Relaxed surfaces of Pb13Ca3Pd4 (Pm-3n)

Miller indices refer to the conventional cell with roughly a = 10.2 Å. A slab's termination, or an adsorbate's site, needn't be the most stable one. Unless it was free, the lattice is the bulk crystal's, which may come from another functional.

A (110) slab with H added as an adsorbate (Ca12HPb52Pd16), relaxed in r2SCAN with the first 43 atoms held:
81
Lattice="10.2273 0 0 0 14.4636 0 0 0 29.4836" pbc="T T F"
Pb 0 14.356 6.313
Pb 0 3.09 6.892
Pd 2.561 3.62 7.024
Pd 7.666 3.62 7.024
Pb 3.22 0.922 7.258
Pb 7.007 0.922 7.258
Pb 1.724 6.209 7.326
Pb 8.503 6.209 7.326
Pb 5.114 3.845 7.497
Ca 0 8.987 8.34
Pb 1.606 12.296 8.327
Pb 8.622 12.296 8.327
Ca 5.114 12.685 8.341
Pb 3.483 9.539 8.513
Pb 6.744 9.539 8.513
Pb 0 1.072 9.413
Pb 5.114 6.165 9.615
Pd 2.557 0 9.876
Pd 7.67 0 9.876
Ca 2.557 3.616 9.876
Ca 7.67 3.616 9.876
Pd 2.557 7.232 9.876
Pd 7.67 7.232 9.876
Pb 5.114 1.114 10.146
Pb 0 6.117 10.146
Pb 1.578 9.462 11.262
Pb 8.65 9.462 11.262
Pb 3.536 12.234 11.262
Pb 6.691 12.234 11.262
Ca 5.114 9.04 11.684
Ca 0 12.656 11.684
Pb 1.96 1.116 12.376
Pb 8.267 1.116 12.376
Pb 5.114 3.346 12.377
Pb 0 3.886 12.377
Pb 3.154 6.116 12.376
Pb 7.074 6.116 12.376
Pb 5.114 0 13.492
Pd 2.557 3.616 13.492
Pd 7.67 3.616 13.492
Pb 0 7.232 13.492
Pd 2.557 10.848 13.492
Pd 7.67 10.848 13.492
Pb 3.327 8.381 14.6
Pb 7.016 8.376 14.629
Pb 0.007 10.49 14.58
Pb 8.346 13.311 14.628
Pb 5.134 11.279 14.653
Pb 2.013 13.342 14.657
Ca 0.023 1.737 15.305
Ca 5.154 5.464 15.312
Pb 6.643 2.063 15.549
Pb 1.511 5.092 15.6
Pb 3.458 2.423 15.812
Pb 8.531 4.784 15.875
Pd 2.557 7.225 17.033
Ca 2.644 10.76 17.019
Pd 7.683 0.009 17.094
Pd 2.603 0.119 17.138
Pd 7.764 7.198 17.052
Pb 0.03 8.54 17.07
Ca 7.575 10.795 17.182
Pb 5.102 13.245 17.311
Pb 0.054 13.253 17.374
Pb 5.151 8.244 17.475
Pb 8.539 2.397 18.403
Pb 3.506 4.966 18.436
Ca 5.131 1.836 18.549
Pb 1.539 2.33 18.54
Ca 0.063 5.502 18.604
Pb 6.741 5.177 18.74
H 3.969 11.631 18.925
Pb 1.93 8.116 19.744
Pb 0.1 10.948 19.727
Pb 8.472 8.103 19.768
Pb 2.417 13.64 19.805
Pb 7.884 13.569 19.76
Pd 2.912 10.773 19.871
Pd 7.558 10.743 20.01
Pb 5.253 9.103 20.47
Pb 5.23 12.227 20.843
